Relaxed surfaces of TaMoN (P4/nmm)

Miller indices refer to the conventional cell with roughly a = 3.1 Å, c = 7.8 Å. A slab's termination, or an adsorbate's site, needn't be the most stable one. Unless it was free, the lattice is the bulk crystal's, which may come from another functional.

A (001) slab (4 Mo, 4 N and 4 Ta atoms), relaxed in r2SCAN:
12
Lattice="3.0772 0 0 0 3.0772 0 0 0 28.6017" pbc="T T F"
N 0.769 0.769 7.444
Ta 2.308 2.308 7.835
Mo 0.769 0.769 9.645
Mo 2.308 2.308 11.156
Ta 0.769 0.769 12.999
N 2.308 2.308 13.339
N 0.769 0.769 15.263
Ta 2.308 2.308 15.603
Mo 0.769 0.769 17.446
Mo 2.308 2.308 18.957
Ta 0.769 0.769 20.767
N 2.308 2.308 21.158
